Relaxed structures: Ti2In3

In Ti2In3, every In atom was replaced by Cd, Sn, Tl or Pb. Each began in the structure of Ti2In3, and the atoms and the lattice relaxed within its symmetry.

Ti2In3 (Fdd2), relaxed in PBEsol (Quantum ESPRESSO):
{"group": "Fdd2", "cell": {"a": 10.046, "b": 14.035, "c": 5.499}, "sites": [["In", "8a", 0, 0, 0.9285], ["In", "16b", 0.0564, 0.3944, 0.9645], ["Ti", "16b", 0.0392, 0.2996, 0.4933]]}

Ti2Cd3 (Fdd2), spin-polarized, unstable to distortion according to a learned potential, relaxed in PBEsol (Quantum ESPRESSO):
{"group": "Fdd2", "cell": {"a": 10.16, "b": 14.254, "c": 5.167}, "sites": [["Cd", "8a", 0, 0, 0.9317], ["Cd", "16b", 0.047, 0.3979, 0.9647], ["Ti", "16b", 0.0312, 0.2957, 0.4915]]}

Ti2Sn3 (Fdd2), relaxed in PBEsol (Quantum ESPRESSO):
{"group": "Fdd2", "cell": {"a": 11.97, "b": 13.294, "c": 5.204}, "sites": [["Sn", "8a", 0, 0, 0.9751], ["Sn", "16b", 0.0745, 0.3918, 0.9661], ["Ti", "16b", 0.0384, 0.2954, 0.4684]]}

Ti2Tl3 (Fdd2), relaxed in PBEsol (Quantum ESPRESSO):
{"group": "Fdd2", "cell": {"a": 10.533, "b": 14.291, "c": 5.501}, "sites": [["Ti", "16b", 0.0279, 0.2959, 0.4921], ["Tl", "8a", 0, 0, 0.95], ["Tl", "16b", 0.0612, 0.3954, 0.9549]]}

Ti2Pb3 (Fdd2), relaxed in PBEsol (Quantum ESPRESSO):
{"group": "Fdd2", "cell": {"a": 12.628, "b": 13.564, "c": 5.334}, "sites": [["Pb", "8a", 0, 0, 0.9851], ["Pb", "16b", 0.0817, 0.3884, 0.9643], ["Ti", "16b", 0.0373, 0.2929, 0.4652]]}

Ti2Pb3 (Fdd2), held on the lattice of Ti2In3, relaxed in r2SCAN (VASP):
{"group": "Fdd2", "cell": {"a": 10.162, "b": 14.197, "c": 5.56}, "sites": [["Pb", "8a", 0, 0, 0.9584], ["Pb", "16b", 0.0536, 0.3944, 0.9499], ["Ti", "16b", 0.0247, 0.3015, 0.4929]]}

Ti2Pb3 (Fdd2), held on the lattice of Ti2In3, relaxed in PBEsol (Quantum ESPRESSO):
{"group": "Fdd2", "cell": {"a": 10.047, "b": 14.036, "c": 5.499}, "sites": [["Pb", "8a", 0, 0, 0.9559], ["Pb", "16b", 0.0532, 0.3949, 0.9508], ["Ti", "16b", 0.0252, 0.3014, 0.4934]]}
